Relaxed structures from a DFT study of SiH3(NMe2) adsorbed on chlorinated rutile TiO2(110), with 2.6 terminal Cl and 2.6 bridging Cl per nm²

They can include metastable forms and reference structures, such as a clean host or a free molecule. Learned potentials proposed many of the starting structures, and made any amorphous part.

A slab (C2Cl6H21NO75SiTi36), relaxed in r2SCAN+rVV10 with the first 54 atoms held:
142
Lattice="10.9719 0 0 3.3121 10.4601 0 0 0 32" pbc="T T F"
H 0.694 0.504 5
H 3.074 2.247 5
H 5.455 3.991 5
H 7.835 5.734 5
H 10.216 7.477 5
H 12.597 9.221 5
H 6.2 1.511 5.433
O 2.484 1.582 5.391
O 4.865 3.325 5.391
H 8.581 3.255 5.433
H 10.962 4.998 5.433
O 7.245 5.068 5.391
H 2.371 6.741 5.433
O 9.626 6.812 5.391
H 4.751 8.485 5.433
O 12.007 8.555 5.391
H 7.132 10.228 5.433
O 3.415 10.299 5.391
O 6.676 0.872 6.001
O 9.057 2.615 6.001
O 11.438 4.358 6.001
O 2.846 6.102 6.001
O 5.227 7.845 6.001
O 7.608 9.588 6.001
Ti 0 0 7.27
Ti 5.486 0 7.27
O 9.032 0.152 7.27
O 4.321 1.591 7.27
Ti 2.381 1.743 7.27
Ti 7.867 1.743 7.27
O 11.413 1.895 7.27
O 6.701 3.335 7.27
Ti 4.761 3.487 7.27
Ti 10.247 3.487 7.27
O 2.821 3.639 7.27
O 9.082 5.078 7.27
Ti 1.656 5.23 7.27
Ti 7.142 5.23 7.27
O 5.202 5.382 7.27
O 11.463 6.821 7.27
Ti 4.037 6.973 7.27
Ti 9.523 6.973 7.27
O 7.583 7.125 7.27
O 2.871 8.565 7.27
Ti 6.417 8.717 7.27
Ti 11.903 8.717 7.27
O 9.963 8.869 7.27
O 5.252 10.308 7.27
O 6.676 0.872 8.538
O 9.057 2.615 8.538
O 11.438 4.358 8.538
O 2.846 6.102 8.538
O 5.227 7.845 8.538
O 7.608 9.588 8.538
O 0.028 0.002 9.27
O 2.415 1.744 9.301
O 4.762 3.458 9.296
O 7.162 5.219 9.276
O 9.55 6.975 9.289
O 11.907 8.703 9.275
Ti 5.908 4.312 10.445
Ti 13.1 9.57 10.375
O 8.628 0.712 10.532
Ti 1.288 0.922 10.488
O 10.998 2.453 10.539
Ti 9.07 2.623 10.548
O 7.137 2.753 10.542
O 2.417 4.204 10.544
O 9.505 4.491 10.537
O 4.801 5.948 10.528
Ti 8.368 6.122 10.472
O 11.894 6.247 10.534
O 7.18 7.689 10.532
O 3.299 7.992 10.526
O 9.564 9.439 10.549
Ti 7.61 9.588 10.527
O 5.688 9.732 10.538
Ti 6.694 0.852 10.567
O 4.763 1.01 10.57
Ti 11.464 4.347 10.589
Ti 2.857 6.097 10.553
Ti 5.234 7.834 10.648
Ti 10.684 7.791 10.63
Ti 3.598 2.619 10.733
O 2.382 1.721 11.847
O 4.8 3.5 11.838
O 7.167 5.218 11.773
O 9.53 6.958 11.818
O 11.933 8.722 11.807
O 3.312 10.438 11.778
O 11.461 4.366 12.5
O 2.854 6.106 12.497
O 5.226 7.845 12.544
O 7.604 9.571 12.507
O 6.709 0.88 12.578
O 9.061 2.602 12.564
Ti 7.159 5.226 13.54
Ti 3.325 10.451 13.546
Ti 7.889 1.758 13.682
Ti 11.885 8.728 13.655
O 9.06 0.158 13.847
O 11.406 1.865 13.822
O 6.746 3.347 13.848
O 9.079 5.077 13.838
O 5.259 5.397 13.794
Ti 3.941 6.897 13.805
O 7.578 7.086 13.833
Ti 6.471 8.742 13.817
O 9.981 8.861 13.825
O 5.219 10.277 13.827
O 4.34 1.602 13.878
O 2.852 3.601 13.865
Ti 10.401 3.58 13.851
O 11.47 6.859 13.869
O 2.871 8.587 13.88
Ti 8.684 10.401 13.875
Ti 2.372 1.73 14.037
Ti 4.783 3.511 14.023
Ti 1.693 5.235 13.959
Ti 9.531 6.958 14.034
O 11.474 4.37 15.031
O 2.878 6.09 15.016
O 7.587 9.565 14.998
Cl 9.107 2.66 15.645
Cl 6.68 0.782 15.652
Cl 5.255 7.809 15.67
H 11.858 8.808 15.672
Cl 2.245 1.609 16.249
Cl 4.891 3.689 16.236
Cl 9.481 6.973 16.265
H 13.768 10.025 16.416
Si 12.803 8.989 16.868
H 13.364 7.641 17.064
H 9.184 1.087 18.023
N 12.015 9.519 18.266
H 7.499 0.79 18.48
C 8.533 0.456 18.625
H 11.411 7.574 18.787
H 10.131 8.79 18.899
C 11.201 8.61 19.056
H 8.792 0.6 19.68
H 11.42 8.742 20.121

A slab (C2Cl6H21NO75SiTi36), relaxed in r2SCAN+rVV10 with the first 54 atoms held:
142
Lattice="10.9719 0 0 3.3121 10.4601 0 0 0 32" pbc="T T F"
H 0.694 0.504 5
H 3.074 2.247 5
H 5.455 3.991 5
H 7.835 5.734 5
H 10.216 7.477 5
H 12.597 9.221 5
H 6.2 1.511 5.433
O 2.484 1.582 5.391
O 4.865 3.325 5.391
H 8.581 3.255 5.433
H 10.962 4.998 5.433
O 7.245 5.068 5.391
H 2.371 6.741 5.433
O 9.626 6.812 5.391
H 4.751 8.485 5.433
O 12.007 8.555 5.391
H 7.132 10.228 5.433
O 3.415 10.299 5.391
O 6.676 0.872 6.001
O 9.057 2.615 6.001
O 11.438 4.358 6.001
O 2.846 6.102 6.001
O 5.227 7.845 6.001
O 7.608 9.588 6.001
Ti 0 0 7.27
Ti 5.486 0 7.27
O 9.032 0.152 7.27
O 4.321 1.591 7.27
Ti 2.381 1.743 7.27
Ti 7.867 1.743 7.27
O 11.413 1.895 7.27
O 6.701 3.335 7.27
Ti 4.761 3.487 7.27
Ti 10.247 3.487 7.27
O 2.821 3.639 7.27
O 9.082 5.078 7.27
Ti 1.656 5.23 7.27
Ti 7.142 5.23 7.27
O 5.202 5.382 7.27
O 11.463 6.821 7.27
Ti 4.037 6.973 7.27
Ti 9.523 6.973 7.27
O 7.583 7.125 7.27
O 2.871 8.565 7.27
Ti 6.417 8.717 7.27
Ti 11.903 8.717 7.27
O 9.963 8.869 7.27
O 5.252 10.308 7.27
O 6.676 0.872 8.538
O 9.057 2.615 8.538
O 11.438 4.358 8.538
O 2.846 6.102 8.538
O 5.227 7.845 8.538
O 7.608 9.588 8.538
O 0.032 0.002 9.272
O 2.409 1.738 9.306
O 4.764 3.455 9.294
O 7.164 5.217 9.277
O 9.547 6.969 9.283
O 11.916 8.706 9.277
Ti 5.91 4.308 10.443
Ti 13.12 9.58 10.379
O 8.628 0.711 10.53
Ti 1.286 0.919 10.515
O 10.998 2.453 10.541
Ti 9.071 2.623 10.549
O 7.138 2.752 10.546
O 2.416 4.2 10.537
O 9.505 4.489 10.54
O 4.803 5.946 10.523
Ti 2.86 6.094 10.548
Ti 8.364 6.12 10.486
O 11.896 6.247 10.531
O 7.183 7.687 10.528
O 3.3 7.99 10.535
O 9.565 9.438 10.54
Ti 7.61 9.592 10.527
O 5.688 9.73 10.544
Ti 6.699 0.847 10.569
O 4.764 1.008 10.571
Ti 11.465 4.344 10.591
Ti 5.239 7.83 10.644
Ti 10.677 7.781 10.597
Ti 3.596 2.617 10.723
O 4.798 3.499 11.835
O 7.169 5.218 11.774
O 9.536 6.961 11.809
O 11.918 8.723 11.802
O 14.277 10.445 11.793
O 2.386 1.723 11.854
O 11.464 4.364 12.501
O 2.857 6.082 12.488
O 5.243 7.835 12.539
O 7.615 9.565 12.507
O 6.712 0.873 12.578
O 9.067 2.592 12.567
Ti 7.168 5.225 13.544
Ti 11.893 8.725 13.603
Ti 3.333 10.442 13.594
Ti 7.889 1.757 13.683
O 11.413 1.861 13.835
O 6.751 3.345 13.842
O 9.088 5.078 13.838
O 5.268 5.394 13.785
Ti 3.943 6.894 13.785
O 7.588 7.083 13.843
O 2.864 8.555 13.804
Ti 6.483 8.732 13.811
O 9.991 8.859 13.844
O 5.227 10.272 13.822
O 9.044 0.137 13.862
O 4.346 1.6 13.874
O 2.856 3.596 13.867
Ti 10.406 3.575 13.856
O 11.48 6.861 13.88
Ti 8.692 10.398 13.883
Ti 2.383 1.724 14.038
Ti 4.785 3.513 14.014
Ti 1.699 5.229 13.954
Ti 9.546 6.957 14.056
O 11.481 4.368 15.033
O 2.884 6.092 15.005
O 7.589 9.56 14.998
Cl 9.101 2.671 15.641
Cl 6.671 0.796 15.656
Cl 5.249 7.808 15.656
H 14.153 10.181 15.782
H 12.124 8.855 15.947
Cl 4.895 3.707 16.23
Cl 2.278 1.606 16.254
Cl 9.505 6.966 16.278
Si 13.133 9.611 16.761
H 12.759 6.813 17.244
H 9.234 0.348 17.395
H 3.489 6.547 17.642
C 2.586 7.099 17.926
N 2.799 8.535 17.893
H 4.792 8.584 18.595
C 3.808 9.008 18.826
H 3.895 10.096 18.783
H 2.299 6.794 18.939
H 3.543 8.727 19.851

A slab (C2Cl6H21NO75SiTi36), relaxed in r2SCAN+rVV10 with the first 54 atoms held:
142
Lattice="10.9719 0 0 3.3121 10.4601 0 0 0 32" pbc="T T F"
H 0.694 0.504 5
H 3.074 2.247 5
H 5.455 3.991 5
H 7.835 5.734 5
H 10.216 7.477 5
H 12.597 9.221 5
H 6.2 1.511 5.433
O 2.484 1.582 5.391
O 4.865 3.325 5.391
H 8.581 3.255 5.433
H 10.962 4.998 5.433
O 7.245 5.068 5.391
H 2.371 6.741 5.433
O 9.626 6.812 5.391
H 4.751 8.485 5.433
O 12.007 8.555 5.391
H 7.132 10.228 5.433
O 3.415 10.299 5.391
O 6.676 0.872 6.001
O 9.057 2.615 6.001
O 11.438 4.358 6.001
O 2.846 6.102 6.001
O 5.227 7.845 6.001
O 7.608 9.588 6.001
Ti 0 0 7.27
Ti 5.486 0 7.27
O 9.032 0.152 7.27
O 4.321 1.591 7.27
Ti 2.381 1.743 7.27
Ti 7.867 1.743 7.27
O 11.413 1.895 7.27
O 6.701 3.335 7.27
Ti 4.761 3.487 7.27
Ti 10.247 3.487 7.27
O 2.821 3.639 7.27
O 9.082 5.078 7.27
Ti 1.656 5.23 7.27
Ti 7.142 5.23 7.27
O 5.202 5.382 7.27
O 11.463 6.821 7.27
Ti 4.037 6.973 7.27
Ti 9.523 6.973 7.27
O 7.583 7.125 7.27
O 2.871 8.565 7.27
Ti 6.417 8.717 7.27
Ti 11.903 8.717 7.27
O 9.963 8.869 7.27
O 5.252 10.308 7.27
O 6.676 0.872 8.538
O 9.057 2.615 8.538
O 11.438 4.358 8.538
O 2.846 6.102 8.538
O 5.227 7.845 8.538
O 7.608 9.588 8.538
O 0.028 -0.001 9.27
O 2.416 1.744 9.3
O 4.763 3.456 9.295
O 7.163 5.218 9.275
O 9.553 6.974 9.29
O 11.907 8.701 9.278
Ti 5.91 4.309 10.444
Ti 13.102 9.566 10.377
O 8.628 0.711 10.528
Ti 1.289 0.922 10.485
O 10.998 2.453 10.537
Ti 9.073 2.62 10.549
O 7.138 2.751 10.545
O 2.417 4.202 10.542
O 9.504 4.489 10.541
O 4.802 5.947 10.524
Ti 8.368 6.123 10.468
O 11.895 6.246 10.538
O 7.181 7.688 10.529
O 3.299 7.991 10.529
O 9.565 9.438 10.547
Ti 7.612 9.59 10.525
O 5.688 9.732 10.538
Ti 6.698 0.85 10.57
O 4.766 1.01 10.572
Ti 11.462 4.347 10.594
Ti 2.86 6.093 10.551
Ti 5.236 7.833 10.642
Ti 10.687 7.792 10.635
Ti 3.599 2.618 10.732
O 2.382 1.721 11.845
O 4.8 3.5 11.838
O 7.167 5.215 11.77
O 9.528 6.958 11.818
O 11.931 8.725 11.815
O 14.277 10.448 11.775
O 11.461 4.36 12.503
O 2.857 6.097 12.494
O 5.23 7.843 12.537
O 7.611 9.573 12.502
O 6.723 0.873 12.582
O 9.066 2.586 12.571
Ti 7.159 5.227 13.536
Ti 3.331 10.45 13.541
Ti 7.886 1.764 13.695
Ti 11.889 8.734 13.668
O 11.412 1.865 13.824
O 9.078 5.07 13.835
O 5.258 5.395 13.788
Ti 3.938 6.907 13.795
O 7.578 7.085 13.813
O 2.887 8.586 13.847
Ti 6.48 8.739 13.802
O 9.988 8.863 13.834
O 5.221 10.274 13.821
O 9.068 0.142 13.901
O 4.34 1.604 13.872
O 6.749 3.345 13.852
O 2.853 3.603 13.869
Ti 10.402 3.576 13.861
O 11.464 6.85 13.854
Ti 8.688 10.405 13.88
Ti 2.376 1.728 14.036
Ti 4.777 3.518 14.021
Ti 1.69 5.241 13.957
Ti 9.535 6.953 14.018
O 11.477 4.372 15.036
O 2.864 6.115 15.014
O 7.588 9.561 14.992
Cl 6.66 0.804 15.653
Cl 9.118 2.644 15.657
Cl 5.274 7.797 15.656
H 11.925 8.578 15.7
Cl 2.251 1.603 16.248
Cl 4.88 3.709 16.237
Cl 9.44 6.962 16.247
H 13.887 9.351 16.756
Si 12.531 8.854 17.087
H 3.497 6.823 17.479
H 2.273 5.563 17.656
H 11.633 9.875 17.655
C 2.653 6.498 18.083
N 12.593 7.522 18.127
H 10.993 6.241 18.642
C 11.475 7.163 18.983
H 10.725 7.954 18.993
H 3.009 6.292 19.098
H 11.829 7.007 20.008

A slab (C2Cl6H21NO75SiTi36), relaxed in r2SCAN+rVV10 with the first 54 atoms held:
142
Lattice="10.9719 0 0 3.3121 10.4601 0 0 0 32" pbc="T T F"
H 0.694 0.504 5
H 3.074 2.247 5
H 5.455 3.991 5
H 7.835 5.734 5
H 10.216 7.477 5
H 12.597 9.221 5
H 6.2 1.511 5.433
O 2.484 1.582 5.391
O 4.865 3.325 5.391
H 8.581 3.255 5.433
H 10.962 4.998 5.433
O 7.245 5.068 5.391
H 2.371 6.741 5.433
O 9.626 6.812 5.391
H 4.751 8.485 5.433
O 12.007 8.555 5.391
H 7.132 10.228 5.433
O 3.415 10.299 5.391
O 6.676 0.872 6.001
O 9.057 2.615 6.001
O 11.438 4.358 6.001
O 2.846 6.102 6.001
O 5.227 7.845 6.001
O 7.608 9.588 6.001
Ti 0 0 7.27
Ti 5.486 0 7.27
O 9.032 0.152 7.27
O 4.321 1.591 7.27
Ti 2.381 1.743 7.27
Ti 7.867 1.743 7.27
O 11.413 1.895 7.27
O 6.701 3.335 7.27
Ti 4.761 3.487 7.27
Ti 10.247 3.487 7.27
O 2.821 3.639 7.27
O 9.082 5.078 7.27
Ti 1.656 5.23 7.27
Ti 7.142 5.23 7.27
O 5.202 5.382 7.27
O 11.463 6.821 7.27
Ti 4.037 6.973 7.27
Ti 9.523 6.973 7.27
O 7.583 7.125 7.27
O 2.871 8.565 7.27
Ti 6.417 8.717 7.27
Ti 11.903 8.717 7.27
O 9.963 8.869 7.27
O 5.252 10.308 7.27
O 6.676 0.872 8.538
O 9.057 2.615 8.538
O 11.438 4.358 8.538
O 2.846 6.102 8.538
O 5.227 7.845 8.538
O 7.608 9.588 8.538
O 0.028 -0.001 9.27
O 2.416 1.744 9.3
O 4.763 3.457 9.295
O 7.163 5.218 9.275
O 9.553 6.974 9.29
O 11.907 8.701 9.278
Ti 5.91 4.31 10.444
Ti 13.101 9.566 10.377
O 8.628 0.712 10.528
Ti 1.289 0.922 10.485
O 10.998 2.453 10.537
Ti 9.073 2.62 10.549
O 7.138 2.752 10.545
O 2.417 4.203 10.542
O 9.504 4.489 10.541
O 4.801 5.947 10.525
Ti 8.368 6.123 10.469
O 11.895 6.247 10.537
O 7.181 7.689 10.529
O 3.299 7.992 10.529
O 9.565 9.438 10.547
Ti 7.612 9.59 10.525
O 5.687 9.732 10.538
Ti 6.697 0.851 10.57
O 4.766 1.01 10.571
Ti 11.462 4.348 10.594
Ti 2.859 6.094 10.551
Ti 5.236 7.833 10.643
Ti 10.687 7.793 10.635
Ti 3.598 2.619 10.732
O 2.381 1.721 11.845
O 4.8 3.501 11.838
O 7.167 5.215 11.77
O 9.528 6.958 11.818
O 11.931 8.726 11.815
O 14.276 10.448 11.775
O 11.461 4.361 12.503
O 2.857 6.098 12.495
O 5.23 7.843 12.538
O 7.61 9.573 12.502
O 6.722 0.874 12.582
O 9.065 2.587 12.571
Ti 7.158 5.228 13.537
Ti 3.331 10.45 13.541
Ti 7.886 1.764 13.695
Ti 11.888 8.735 13.668
O 11.412 1.865 13.823
O 9.078 5.07 13.835
O 5.258 5.395 13.787
Ti 3.937 6.907 13.795
O 7.578 7.085 13.814
O 2.886 8.586 13.847
Ti 6.479 8.739 13.803
O 9.987 8.863 13.834
O 5.221 10.275 13.822
O 9.068 0.143 13.901
O 4.339 1.604 13.871
O 6.748 3.346 13.852
O 2.852 3.604 13.869
Ti 10.402 3.576 13.861
O 11.464 6.852 13.856
Ti 8.687 10.405 13.879
Ti 2.376 1.729 14.036
Ti 4.777 3.519 14.02
Ti 1.69 5.241 13.957
Ti 9.535 6.953 14.02
O 11.476 4.372 15.036
O 2.864 6.115 15.014
O 7.587 9.562 14.992
Cl 6.657 0.806 15.652
Cl 9.118 2.645 15.657
Cl 5.274 7.796 15.657
H 11.922 8.593 15.7
Cl 2.251 1.603 16.248
Cl 4.878 3.711 16.236
Cl 9.444 6.962 16.249
H 13.903 9.361 16.727
Si 12.544 8.887 17.077
H 3.475 6.825 17.476
H 11.665 9.931 17.636
H 2.224 5.594 17.675
C 2.629 6.523 18.091
N 12.593 7.571 18.136
H 10.973 6.328 18.683
C 11.475 7.246 19.007
H 10.741 8.051 19.011
H 2.991 6.318 19.104
H 11.835 7.098 20.031

A slab (C2Cl6H21NO75SiTi36), relaxed in r2SCAN+rVV10 with the first 54 atoms held:
142
Lattice="10.9719 0 0 3.3121 10.4601 0 0 0 32" pbc="T T F"
H 0.694 0.504 5
H 3.074 2.247 5
H 5.455 3.991 5
H 7.835 5.734 5
H 10.216 7.477 5
H 12.597 9.221 5
H 6.2 1.511 5.433
O 2.484 1.582 5.391
O 4.865 3.325 5.391
H 8.581 3.255 5.433
H 10.962 4.998 5.433
O 7.245 5.068 5.391
H 2.371 6.741 5.433
O 9.626 6.812 5.391
H 4.751 8.485 5.433
O 12.007 8.555 5.391
H 7.132 10.228 5.433
O 3.415 10.299 5.391
O 6.676 0.872 6.001
O 9.057 2.615 6.001
O 11.438 4.358 6.001
O 2.846 6.102 6.001
O 5.227 7.845 6.001
O 7.608 9.588 6.001
Ti 0 0 7.27
Ti 5.486 0 7.27
O 9.032 0.152 7.27
O 4.321 1.591 7.27
Ti 2.381 1.743 7.27
Ti 7.867 1.743 7.27
O 11.413 1.895 7.27
O 6.701 3.335 7.27
Ti 4.761 3.487 7.27
Ti 10.247 3.487 7.27
O 2.821 3.639 7.27
O 9.082 5.078 7.27
Ti 1.656 5.23 7.27
Ti 7.142 5.23 7.27
O 5.202 5.382 7.27
O 11.463 6.821 7.27
Ti 4.037 6.973 7.27
Ti 9.523 6.973 7.27
O 7.583 7.125 7.27
O 2.871 8.565 7.27
Ti 6.417 8.717 7.27
Ti 11.903 8.717 7.27
O 9.963 8.869 7.27
O 5.252 10.308 7.27
O 6.676 0.872 8.538
O 9.057 2.615 8.538
O 11.438 4.358 8.538
O 2.846 6.102 8.538
O 5.227 7.845 8.538
O 7.608 9.588 8.538
O 0.039 0.005 9.293
O 2.419 1.752 9.335
O 4.751 3.456 9.324
O 7.163 5.222 9.306
O 9.544 6.967 9.317
O 11.901 8.692 9.301
Ti 5.922 4.328 10.427
Ti 13.107 9.584 10.366
O 8.63 0.709 10.549
Ti 1.287 0.924 10.516
Ti 6.689 0.866 10.507
Ti 9.066 2.611 10.521
Ti 11.448 4.342 10.48
O 4.798 5.949 10.55
Ti 2.852 6.102 10.495
Ti 8.371 6.115 10.521
Ti 5.24 7.845 10.488
O 3.297 7.993 10.534
Ti 7.623 9.589 10.499
O 4.761 1.014 10.581
O 11.001 2.453 10.552
O 7.133 2.754 10.562
O 2.417 4.21 10.581
O 9.507 4.493 10.553
O 11.895 6.246 10.556
O 7.171 7.685 10.559
Ti 10.669 7.796 10.593
O 9.568 9.435 10.556
O 5.683 9.729 10.556
Ti 3.584 2.611 10.712
O 7.16 5.201 11.808
O 11.943 8.724 11.832
O 14.272 10.43 11.814
O 2.381 1.722 11.882
O 4.803 3.495 11.883
O 9.538 6.96 11.856
O 11.422 4.344 12.515
O 7.635 9.594 12.533
O 6.712 0.88 12.618
O 9.057 2.59 12.615
O 2.861 6.141 12.569
O 5.197 7.869 12.567
Ti 7.139 5.235 13.57
Ti 11.911 8.706 13.61
Ti 3.318 10.457 13.572
Ti 7.882 1.738 13.716
Ti 12.55 5.142 13.735
Ti 4.064 6.995 13.653
O 11.392 1.859 13.849
O 2.835 3.645 13.846
O 5.225 5.423 13.785
O 7.582 7.098 13.817
Ti 6.527 8.79 13.829
O 9.06 0.121 13.939
O 4.329 1.616 13.904
O 6.729 3.36 13.908
Ti 4.783 3.477 13.864
Ti 10.327 3.554 13.913
O 9.06 5.067 13.865
O 11.497 6.838 13.871
O 10.015 8.863 13.878
O 5.22 10.288 13.858
Ti 8.734 10.401 13.884
Ti 2.359 1.729 14.03
Ti 9.522 6.96 13.998
O 2.871 8.566 13.953
O 11.491 4.394 15.005
O 7.602 9.575 15.029
O 2.83 6.061 15.338
Cl 5.285 7.761 15.64
Cl 6.662 0.818 15.697
Cl 9.129 2.651 15.718
H 3.43 5.326 15.692
H 12.202 7.903 16.087
Cl 4.729 3.897 16.211
Cl 9.437 6.952 16.245
Cl 2.232 1.647 16.257
Si 12.998 6.832 16.71
H 13.617 9.527 17.176
H 12.292 5.677 17.282
H 4.303 9.24 17.728
N 3.007 7.569 17.855
C 3.252 9.002 17.916
H 4.875 6.876 18.558
H 3.531 5.742 18.756
C 3.808 6.797 18.793
H 2.983 9.384 18.906
H 3.65 7.16 19.814

A slab (C2Cl6H21NO75SiTi36, net moment 2 μB), relaxed in r2SCAN+rVV10 with the first 54 atoms held:
142
Lattice="10.9719 0 0 3.3121 10.4601 0 0 0 32" pbc="T T F"
H 0.694 0.504 5
H 3.074 2.247 5
H 5.455 3.991 5
H 7.835 5.734 5
H 10.216 7.477 5
H 12.597 9.221 5
H 6.2 1.511 5.433
O 2.484 1.582 5.391
O 4.865 3.325 5.391
H 8.581 3.255 5.433
H 10.962 4.998 5.433
O 7.245 5.068 5.391
H 2.371 6.741 5.433
O 9.626 6.812 5.391
H 4.751 8.485 5.433
O 12.007 8.555 5.391
H 7.132 10.228 5.433
O 3.415 10.299 5.391
O 6.676 0.872 6.001
O 9.057 2.615 6.001
O 11.438 4.358 6.001
O 2.846 6.102 6.001
O 5.227 7.845 6.001
O 7.608 9.588 6.001
Ti 0 0 7.27
Ti 5.486 0 7.27
O 9.032 0.152 7.27
O 4.321 1.591 7.27
Ti 2.381 1.743 7.27
Ti 7.867 1.743 7.27
O 11.413 1.895 7.27
O 6.701 3.335 7.27
Ti 4.761 3.487 7.27
Ti 10.247 3.487 7.27
O 2.821 3.639 7.27
O 9.082 5.078 7.27
Ti 1.656 5.23 7.27
Ti 7.142 5.23 7.27
O 5.202 5.382 7.27
O 11.463 6.821 7.27
Ti 4.037 6.973 7.27
Ti 9.523 6.973 7.27
O 7.583 7.125 7.27
O 2.871 8.565 7.27
Ti 6.417 8.717 7.27
Ti 11.903 8.717 7.27
O 9.963 8.869 7.27
O 5.252 10.308 7.27
O 6.676 0.872 8.538
O 9.057 2.615 8.538
O 11.438 4.358 8.538
O 2.846 6.102 8.538
O 5.227 7.845 8.538
O 7.608 9.588 8.538
O 0.035 0.009 9.293
O 2.416 1.753 9.335
O 4.751 3.462 9.323
O 7.158 5.226 9.306
O 9.541 6.971 9.316
O 11.899 8.697 9.301
Ti 5.924 4.329 10.431
Ti 13.106 9.586 10.368
Ti 1.285 0.923 10.52
Ti 6.687 0.864 10.5
Ti 9.065 2.612 10.514
Ti 11.447 4.341 10.476
Ti 2.851 6.102 10.491
Ti 8.371 6.116 10.523
Ti 5.239 7.846 10.485
O 3.295 7.997 10.537
Ti 7.623 9.589 10.494
O 8.63 0.71 10.551
O 4.758 1.018 10.586
O 11.001 2.453 10.559
O 7.13 2.758 10.563
O 2.417 4.21 10.581
O 9.504 4.497 10.557
O 4.797 5.95 10.557
O 11.892 6.25 10.557
O 7.17 7.685 10.56
Ti 10.67 7.794 10.593
O 9.568 9.436 10.562
O 5.68 9.733 10.556
Ti 3.582 2.61 10.707
O 7.159 5.205 11.812
O 11.941 8.726 11.836
O 14.27 10.432 11.818
O 2.38 1.727 11.884
O 4.798 3.496 11.886
O 9.536 6.963 11.858
O 11.42 4.347 12.518
O 7.632 9.595 12.537
O 6.71 0.881 12.624
O 9.054 2.592 12.621
O 2.857 6.143 12.575
O 5.195 7.871 12.572
Ti 7.137 5.238 13.572
Ti 11.91 8.708 13.61
Ti 3.316 10.459 13.575
Ti 7.88 1.739 13.716
Ti 12.548 5.143 13.735
Ti 4.062 6.997 13.653
O 2.833 3.647 13.848
O 5.224 5.425 13.787
O 7.58 7.101 13.822
Ti 6.524 8.794 13.83
O 9.058 0.123 13.942
O 4.327 1.617 13.905
O 11.389 1.861 13.851
O 6.727 3.363 13.909
Ti 4.783 3.477 13.858
Ti 10.324 3.557 13.912
O 9.059 5.071 13.869
O 11.496 6.841 13.879
O 10.012 8.865 13.878
O 5.218 10.291 13.859
Ti 8.731 10.403 13.883
Ti 2.356 1.732 14.029
Ti 9.52 6.964 14
O 2.869 8.569 13.954
O 11.488 4.394 15.005
O 7.601 9.577 15.03
O 2.829 6.056 15.341
Cl 5.277 7.766 15.643
Cl 6.658 0.82 15.699
Cl 9.126 2.654 15.72
H 3.432 5.32 15.69
H 12.235 7.916 16.112
Cl 4.73 3.894 16.209
Cl 9.438 6.96 16.247
Cl 2.23 1.65 16.256
Si 12.998 6.812 16.72
H 12.258 5.664 17.259
H 13.695 9.479 17.265
H 4.36 9.13 17.84
N 3.019 7.493 17.892
C 3.3 8.916 18.001
H 4.861 6.721 18.582
H 3.481 5.626 18.745
C 3.791 6.67 18.811
H 3.022 9.275 18.997
H 3.64 7.011 19.841
